Relaxed surfaces of TiV2O4 (Fd-3m)

Miller indices refer to the conventional cell with roughly a = 8.6 Å. A slab's termination, or an adsorbate's site, needn't be the most stable one. Unless it was free, the lattice is the bulk crystal's, which may come from another functional.

A (100) slab with O added as an adsorbate (O17Ti4V8), relaxed in r2SCAN+U with the first 10 atoms held:
29
Lattice="6.0128 0 0 0 6.0128 0 0 0 23.2772" pbc="T T F"
O 0.228 0.06 5.972
O 3.024 0.154 6.185
V 4.694 0.955 6.358
Ti 1.562 0.072 7.16
O 1.511 1.622 8.242
V 5.976 3.081 8.237
O 1.499 4.497 8.21
O 4.512 1.531 8.279
V 3.058 3.098 8.267
O 4.529 4.553 8.394
Ti 4.513 0.019 9.413
O 0.057 3.021 10.292
O 2.938 2.985 10.299
O 0.025 0.007 10.449
V 1.484 1.485 10.402
V 1.528 4.537 10.397
O 3.006 0.029 10.522
Ti 4.498 3.066 11.271
O 4.452 4.538 12.244
O 4.447 1.594 12.371
O 1.526 1.386 12.557
O 1.518 4.615 12.577
V 3.062 5.993 12.63
V 5.849 6.006 12.579
Ti 1.438 2.978 13.594
O 4.089 0.123 14.226
V 4.324 1.951 14.374
O 5.953 2.839 14.519
O 2.792 2.892 14.736

A (100) slab with O added as an adsorbate (O17Ti4V8, net moment 2 μB), relaxed in r2SCAN+U with the first 10 atoms held:
29
Lattice="6.0128 0 0 0 6.0128 0 0 0 23.2772" pbc="T T F"
O 0.228 0.06 5.972
O 3.024 0.154 6.185
V 4.694 0.955 6.358
Ti 1.562 0.072 7.16
O 1.511 1.622 8.242
V 5.976 3.081 8.237
O 1.499 4.497 8.21
O 4.512 1.531 8.279
V 3.058 3.098 8.267
O 4.529 4.553 8.394
Ti 4.509 0.019 9.408
O 0.035 3.029 10.296
O 2.955 2.993 10.32
V 1.465 1.505 10.388
V 1.519 4.534 10.407
O 0.007 0.007 10.484
O 2.979 0.032 10.459
Ti 4.508 3.068 11.307
O 4.514 4.521 12.305
O 1.491 1.421 12.543
O 4.497 1.593 12.46
O 1.501 4.538 12.589
V 3.099 5.975 12.565
V 5.91 5.999 12.619
Ti 1.526 2.952 13.599
V 4.561 1.872 14.397
O 4.707 0.194 14.466
O 2.988 2.749 14.642
O 0.044 2.878 14.616

A (100) slab with O added as an adsorbate (O17Ti4V8), relaxed in r2SCAN+U with the first 10 atoms held:
29
Lattice="6.0128 0 0 0 6.0128 0 0 0 23.2772" pbc="T T F"
O 0.228 0.06 5.972
O 3.024 0.154 6.185
V 4.694 0.955 6.358
Ti 1.562 0.072 7.16
O 1.511 1.622 8.242
V 5.976 3.081 8.237
O 1.499 4.497 8.21
O 4.512 1.531 8.279
V 3.058 3.098 8.267
O 4.529 4.553 8.394
Ti 4.469 0.025 9.381
O 2.946 0.02 10.316
O 0.026 3.016 10.308
V 1.503 1.493 10.43
O 3.005 3.005 10.369
V 1.532 4.542 10.393
O 6.011 6.009 10.467
Ti 4.551 3.087 11.373
O 1.301 4.623 12.447
V 5.915 0.144 12.45
O 4.513 1.633 12.512
O 4.568 4.578 12.466
O 1.387 1.444 12.568
V 2.913 1.261 13.548
Ti 1.659 4.266 14.143
O 3.016 2.98 14.442
V 4.456 4.362 14.359
O 2.906 5.634 14.573
O 0.124 4.246 15.111

A (100) slab with O added as an adsorbate (O17Ti4V8, net moment 2 μB), relaxed in r2SCAN+U with the first 10 atoms held:
29
Lattice="6.0128 0 0 0 6.0128 0 0 0 23.2772" pbc="T T F"
O 0.228 0.06 5.972
O 3.024 0.154 6.185
V 4.694 0.955 6.358
Ti 1.562 0.072 7.16
O 1.511 1.622 8.242
V 5.976 3.081 8.237
O 1.499 4.497 8.21
O 4.512 1.531 8.279
V 3.058 3.098 8.267
O 4.529 4.553 8.394
Ti 4.532 0.021 9.391
O 0.037 3.026 10.322
O 2.963 2.995 10.341
O 0.031 0.021 10.352
V 1.473 1.489 10.393
V 1.489 4.563 10.424
O 2.99 0.021 10.464
Ti 4.507 2.999 11.325
O 4.507 1.527 12.442
O 4.46 4.385 12.503
O 1.585 4.562 12.55
V 3.112 5.981 12.49
O 1.675 1.496 12.673
V 5.962 0.957 13.529
Ti 1.811 3.156 13.624
O 0.16 2.732 14.417
V 4.824 4.073 14.403
O 3.11 3.487 14.819
O 5.449 5.753 14.765

A (100) slab with O added as an adsorbate (O17Ti4V8), relaxed in r2SCAN+U with the first 10 atoms held:
29
Lattice="6.0128 0 0 0 6.0128 0 0 0 23.2772" pbc="T T F"
O 0.228 0.06 5.972
O 3.024 0.154 6.185
V 4.694 0.955 6.358
Ti 1.562 0.072 7.16
O 1.511 1.622 8.242
V 5.976 3.081 8.237
O 1.499 4.497 8.21
O 4.512 1.531 8.279
V 3.058 3.098 8.267
O 4.529 4.553 8.394
Ti 4.518 0.021 9.41
O 0.067 3.005 10.289
O 2.937 2.976 10.296
V 1.492 1.474 10.411
V 1.529 4.532 10.391
O 0.031 6.001 10.442
O 3.007 0.002 10.52
Ti 4.5 3.012 11.263
O 4.459 1.54 12.229
O 4.454 4.487 12.359
O 1.518 4.679 12.54
V 3.061 0.084 12.614
V 5.855 0.082 12.565
O 1.526 1.458 12.601
Ti 1.437 3.103 13.603
O 4.099 5.964 14.21
V 4.324 4.137 14.359
O 5.961 3.275 14.539
O 2.801 3.18 14.733

A (100) slab with O added as an adsorbate (O17Ti4V8, net moment 2 μB), relaxed in r2SCAN+U with the first 10 atoms held:
29
Lattice="6.0128 0 0 0 6.0128 0 0 0 23.2772" pbc="T T F"
O 0.228 0.06 5.972
O 3.024 0.154 6.185
V 4.694 0.955 6.358
Ti 1.562 0.072 7.16
O 1.511 1.622 8.242
V 5.976 3.081 8.237
O 1.499 4.497 8.21
O 4.512 1.531 8.279
V 3.058 3.098 8.267
O 4.529 4.553 8.394
Ti 4.506 0.017 9.41
O 0.045 3.016 10.282
O 2.94 2.993 10.317
O 2.973 0.008 10.442
V 1.468 1.496 10.399
V 1.506 4.543 10.397
O 6.007 6 10.521
Ti 4.514 2.982 11.284
O 4.555 1.504 12.252
O 4.558 4.444 12.402
O 1.468 4.643 12.549
V 3.156 0.029 12.565
V 5.946 0.047 12.63
O 1.509 1.438 12.591
Ti 1.559 3.066 13.596
O 4.922 5.906 14.267
V 4.659 4.125 14.405
O 3.025 3.271 14.579
O 0.165 3.14 14.696
